Relaxed structures: R-3m CuGaO2(01-12) on F-43m CdS(110)

4 cells of CuGaO2(01-12) on 3 of CdS(110), with [2-1-10] along [001]; the film is strained by +4.0% and −1.0% in the plane and −1.4% along its normal. The learned potential PET-MAD placed the film on the substrate, for up to three pairs of terminations. DFT then relaxed up to 6 Å on each side of the interface, with the rest of the substrate held and the rest of the film rigid, and the same atoms of each slab alone.

The interface (33 Cd, 36 Cu, 36 Ga, 72 O and 33 S atoms), relaxed in r2SCAN+rVV10:
210
Lattice="0 5.862 0 -12.4352 0 0 0 0 57.6" pbc="T T F"
S -10.355 1.59 7.296
S -6.21 1.59 7.296
S -2.065 1.59 7.296
Cd -12.429 0.443 7.945
Cd -8.283 0.443 7.945
Cd -4.138 0.443 7.945
Cd -10.358 2.965 9.393
Cd -6.213 2.965 9.393
Cd -2.067 2.965 9.393
S -12.43 4.418 9.562
S -8.285 4.418 9.562
S -4.14 4.418 9.562
S -10.359 1.511 11.533
S -6.214 1.511 11.533
S -2.069 1.511 11.533
Cd -12.432 0.048 11.627
Cd -8.287 0.048 11.627
Cd -4.142 0.048 11.627
Cd -10.363 2.931 13.638
Cd -6.218 2.931 13.638
Cd -2.072 2.931 13.638
S -8.29 4.396 13.638
S -4.145 4.396 13.638
S 0 4.396 13.638
Cd -8.29 0 15.71
Cd -4.145 0 15.71
Cd 0 0 15.71
S -10.363 1.466 15.71
S -6.218 1.466 15.71
S -2.072 1.466 15.71
Cd -10.363 2.931 17.783
Cd -6.218 2.931 17.783
Cd -2.072 2.931 17.783
S -8.29 4.396 17.783
S -4.145 4.396 17.783
S 0 4.396 17.783
Cd -8.29 0 19.855
Cd -4.145 0 19.855
Cd 0 0 19.855
S -10.363 1.466 19.855
S -6.218 1.466 19.855
S -2.072 1.466 19.855
Cd -10.363 2.931 21.928
Cd -6.218 2.931 21.928
Cd -2.072 2.931 21.928
S -8.29 4.396 21.928
S -4.145 4.396 21.928
S 0 4.396 21.928
Cd -8.25 0.126 23.864
S -10.411 1.423 23.939
Cd -0.092 0.016 23.97
S -6.143 1.488 24.002
Cd -4.096 5.824 24.044
S -2.102 1.547 24.08
S -8.311 4.292 25.754
Cd -10.434 2.932 25.963
Cd -6.143 3.033 26.044
S -0.026 4.416 26.05
S -4.115 4.495 26.241
Cd -2.091 2.939 26.264
Cd -8.487 0.188 27.399
Cd -12.218 0.25 27.849
S -6.499 1.495 27.986
S -10.218 1.706 28.124
Cd -4.299 0.291 28.218
S -1.998 1.448 28.289
O -11.944 0.061 30.145
O -11.945 3.032 30.219
O -5.555 0.047 30.323
O -5.597 3.08 30.312
Ga -6.761 1.584 30.546
Cu -10.043 0.071 30.58
Ga -0.693 1.585 30.6
Cu -10.061 3.013 30.555
Cu -3.817 3.097 30.748
Ga -6.75 4.483 30.755
Ga -0.552 4.469 30.786
O -8.125 0.08 30.908
Cu -3.789 5.86 30.856
O -8.158 3.038 30.957
O -1.938 0.053 31.098
O -1.977 3.065 31.094
O -6.576 1.558 32.552
O -0.344 1.559 32.576
O -6.568 4.497 32.66
O -0.312 4.492 32.683
Ga -7.837 0.112 32.985
Ga -1.594 0.106 33.044
Cu -10.949 1.563 32.994
Cu -4.748 1.565 33.047
Ga -7.855 3.012 32.974
Ga -1.62 3.016 33.034
Cu -10.919 4.492 33.057
Cu -4.73 4.486 33.104
O -9.124 1.556 33.434
O -9.099 4.498 33.442
O -2.908 1.557 33.475
O -2.89 4.496 33.486
O -7.457 0.105 34.939
O -7.459 3.02 34.932
O -1.231 0.103 34.963
O -1.233 3.021 34.955
Cu -11.838 0.096 35.407
Cu -5.62 0.096 35.407
Ga -8.729 1.561 35.408
Ga -2.511 1.561 35.408
Cu -11.838 3.026 35.407
Cu -5.62 3.026 35.407
Ga -8.729 4.492 35.408
Ga -2.511 4.492 35.408
O -9.995 0.089 35.908
O -3.778 0.089 35.908
O -9.995 3.02 35.908
O -3.778 3.02 35.908
O -8.225 1.571 37.332
O -2.008 1.571 37.332
O -8.225 4.502 37.332
O -2.008 4.502 37.332
Ga -9.492 0.096 37.83
Ga -3.274 0.096 37.83
Cu -6.383 1.561 37.829
Cu -0.165 1.561 37.829
Ga -9.492 3.026 37.83
Ga -3.274 3.026 37.83
Cu -6.383 4.492 37.829
Cu -0.165 4.492 37.829
O -10.758 1.555 38.33
O -4.541 1.555 38.33
O -10.758 4.486 38.33
O -4.541 4.486 38.33
O -8.988 0.105 39.754
O -2.77 0.105 39.754
O -8.988 3.036 39.754
O -2.77 3.036 39.754
Cu -7.145 0.096 40.251
Cu -0.928 0.096 40.251
Ga -10.254 1.561 40.252
Ga -4.037 1.561 40.252
Cu -7.145 3.026 40.251
Cu -0.928 3.026 40.251
Ga -10.254 4.492 40.252
Ga -4.037 4.492 40.252
O -11.521 0.089 40.752
O -5.303 0.089 40.752
O -11.521 3.02 40.752
O -5.303 3.02 40.752
O -9.751 1.571 42.176
O -3.533 1.571 42.176
O -9.751 4.502 42.176
O -3.533 4.502 42.176
Ga -11.017 0.096 42.674
Ga -4.799 0.096 42.674
Cu -7.908 1.561 42.673
Cu -1.69 1.561 42.673
Ga -11.017 3.026 42.674
Ga -4.799 3.026 42.674
Cu -7.908 4.492 42.673
Cu -1.69 4.492 42.673
O -12.283 1.555 43.174
O -6.066 1.555 43.174
O -12.283 4.486 43.174
O -6.066 4.486 43.174
O -10.513 0.105 44.598
O -4.296 0.105 44.598
O -10.513 3.036 44.598
O -4.296 3.036 44.598
Cu -8.671 0.096 45.095
Cu -2.453 0.096 45.095
Ga -11.779 1.561 45.096
Ga -5.562 1.561 45.096
Cu -8.671 3.026 45.095
Cu -2.453 3.026 45.095
Ga -11.779 4.492 45.096
Ga -5.562 4.492 45.096
O -6.828 0.089 45.595
O -0.611 0.089 45.595
O -6.828 3.02 45.595
O -0.611 3.02 45.595
O -11.37 1.558 47.053
O -5.152 1.558 47.053
O -11.37 4.489 47.053
O -5.152 4.489 47.053
Ga -6.413 0.093 47.526
Ga -0.196 0.093 47.526
Cu -9.54 1.553 47.452
Cu -3.323 1.553 47.452
Ga -6.413 3.024 47.526
Ga -0.196 3.024 47.526
Cu -9.54 4.484 47.452
Cu -3.323 4.484 47.452
O -7.71 1.557 47.889
O -1.492 1.557 47.889
O -7.71 4.488 47.889
O -1.492 4.488 47.889
O -12.341 0.09 49.531
O -6.123 0.09 49.531
O -12.341 3.021 49.531
O -6.123 3.021 49.531
Cu -10.449 0.09 49.844
Cu -4.231 0.09 49.844
Ga -7.542 1.56 49.809
Ga -1.325 1.56 49.809
Cu -10.449 3.021 49.844
Cu -4.231 3.021 49.844
Ga -7.542 4.491 49.809
Ga -1.325 4.491 49.809
O -8.622 0.094 50.321
O -2.404 0.094 50.321
O -8.622 3.025 50.321
O -2.404 3.025 50.321

The strained slab of R-3m CuGaO2(01-12) alone (36 Cu, 36 Ga and 72 O atoms), relaxed in r2SCAN+rVV10:
144
Lattice="0 5.862 0 -12.4352 0 0 0 0 33.6" pbc="T T F"
O -11.869 0.104 6.741
O -5.651 0.104 6.742
O -11.869 3.035 6.741
O -5.651 3.035 6.742
Cu -10.04 0.102 7.214
Cu -3.822 0.103 7.214
Cu -10.04 3.033 7.214
Cu -3.822 3.033 7.214
Ga -0.513 4.502 7.25
Ga -6.731 1.57 7.25
Ga -0.513 1.57 7.25
Ga -6.731 4.502 7.25
O -8.149 0.103 7.529
O -1.931 0.103 7.529
O -8.148 3.035 7.529
O -1.93 3.034 7.529
O -6.564 1.569 9.174
O -0.347 1.569 9.174
O -6.564 4.499 9.174
O -0.346 4.5 9.173
Ga -7.857 0.104 9.535
Ga -1.639 0.104 9.534
Ga -7.857 3.035 9.535
Ga -1.639 3.036 9.535
Cu -10.95 1.566 9.601
Cu -4.732 1.568 9.601
Cu -10.95 4.499 9.6
Cu -4.732 4.498 9.601
O -9.119 1.569 9.996
O -2.901 1.569 9.996
O -9.12 4.501 9.996
O -2.902 4.502 9.997
O -7.455 0.106 11.479
O -1.238 0.106 11.478
O -7.455 3.037 11.479
O -1.238 3.036 11.479
Cu -11.836 0.105 11.946
Cu -5.619 0.105 11.946
Ga -8.728 1.57 11.946
Ga -2.51 1.57 11.946
Cu -11.836 3.036 11.946
Cu -5.619 3.036 11.946
Ga -8.728 4.501 11.946
Ga -2.51 4.501 11.946
O -9.994 0.098 12.446
O -3.777 0.098 12.446
O -9.994 3.03 12.446
O -3.777 3.03 12.446
O -8.224 1.58 13.87
O -2.006 1.58 13.87
O -8.224 4.511 13.87
O -2.006 4.511 13.87
Ga -9.49 0.105 14.368
Ga -3.272 0.105 14.368
Cu -6.381 1.57 14.367
Cu -0.164 1.57 14.367
Ga -9.49 3.036 14.368
Ga -3.272 3.036 14.368
Cu -6.381 4.501 14.367
Cu -0.164 4.501 14.367
O -10.757 1.564 14.868
O -4.539 1.564 14.868
O -10.757 4.495 14.868
O -4.539 4.495 14.868
O -8.987 0.114 16.292
O -2.769 0.114 16.292
O -8.987 3.046 16.292
O -2.769 3.046 16.292
Cu -7.144 0.105 16.789
Cu -0.926 0.105 16.789
Ga -10.253 1.57 16.79
Ga -4.035 1.57 16.79
Cu -7.144 3.036 16.789
Cu -0.926 3.036 16.789
Ga -10.253 4.501 16.79
Ga -4.035 4.501 16.79
O -11.519 0.098 17.29
O -5.302 0.098 17.29
O -11.519 3.03 17.29
O -5.302 3.03 17.29
O -9.749 1.58 18.714
O -3.532 1.58 18.714
O -9.749 4.511 18.714
O -3.532 4.511 18.714
Ga -11.015 0.105 19.212
Ga -4.798 0.105 19.212
Cu -7.907 1.57 19.211
Cu -1.689 1.57 19.211
Ga -11.015 3.036 19.212
Ga -4.798 3.036 19.212
Cu -7.907 4.501 19.211
Cu -1.689 4.501 19.211
O -12.282 1.564 19.712
O -6.064 1.564 19.712
O -12.282 4.495 19.712
O -6.064 4.495 19.712
O -10.512 0.114 21.136
O -4.294 0.114 21.136
O -10.512 3.046 21.136
O -4.294 3.046 21.136
Cu -8.669 0.105 21.633
Cu -2.452 0.105 21.633
Ga -11.778 1.57 21.634
Ga -5.56 1.57 21.634
Cu -8.669 3.036 21.633
Cu -2.452 3.036 21.633
Ga -11.778 4.501 21.634
Ga -5.56 4.501 21.634
O -6.827 0.098 22.134
O -0.609 0.098 22.134
O -6.827 3.03 22.134
O -0.609 3.03 22.134
O -11.369 1.567 23.591
O -5.151 1.567 23.591
O -11.369 4.498 23.591
O -5.151 4.498 23.591
Cu -9.539 1.563 23.99
Cu -3.321 1.563 23.99
Cu -9.539 4.494 23.99
Cu -3.321 4.494 23.99
Ga -6.412 0.102 24.064
Ga -0.194 0.102 24.064
Ga -6.412 3.033 24.064
Ga -0.194 3.033 24.064
O -7.708 1.567 24.427
O -1.491 1.567 24.427
O -7.708 4.497 24.427
O -1.491 4.497 24.427
O -12.339 0.099 26.07
O -6.122 0.099 26.07
O -12.339 3.03 26.07
O -6.122 3.03 26.07
Ga -7.541 1.569 26.348
Ga -1.323 1.569 26.348
Ga -7.541 4.5 26.348
Ga -1.323 4.5 26.348
Cu -10.448 0.099 26.382
Cu -4.23 0.099 26.382
Cu -10.448 3.03 26.382
Cu -4.23 3.03 26.382
O -8.62 0.103 26.859
O -2.403 0.103 26.859
O -8.62 3.034 26.859
O -2.403 3.034 26.859
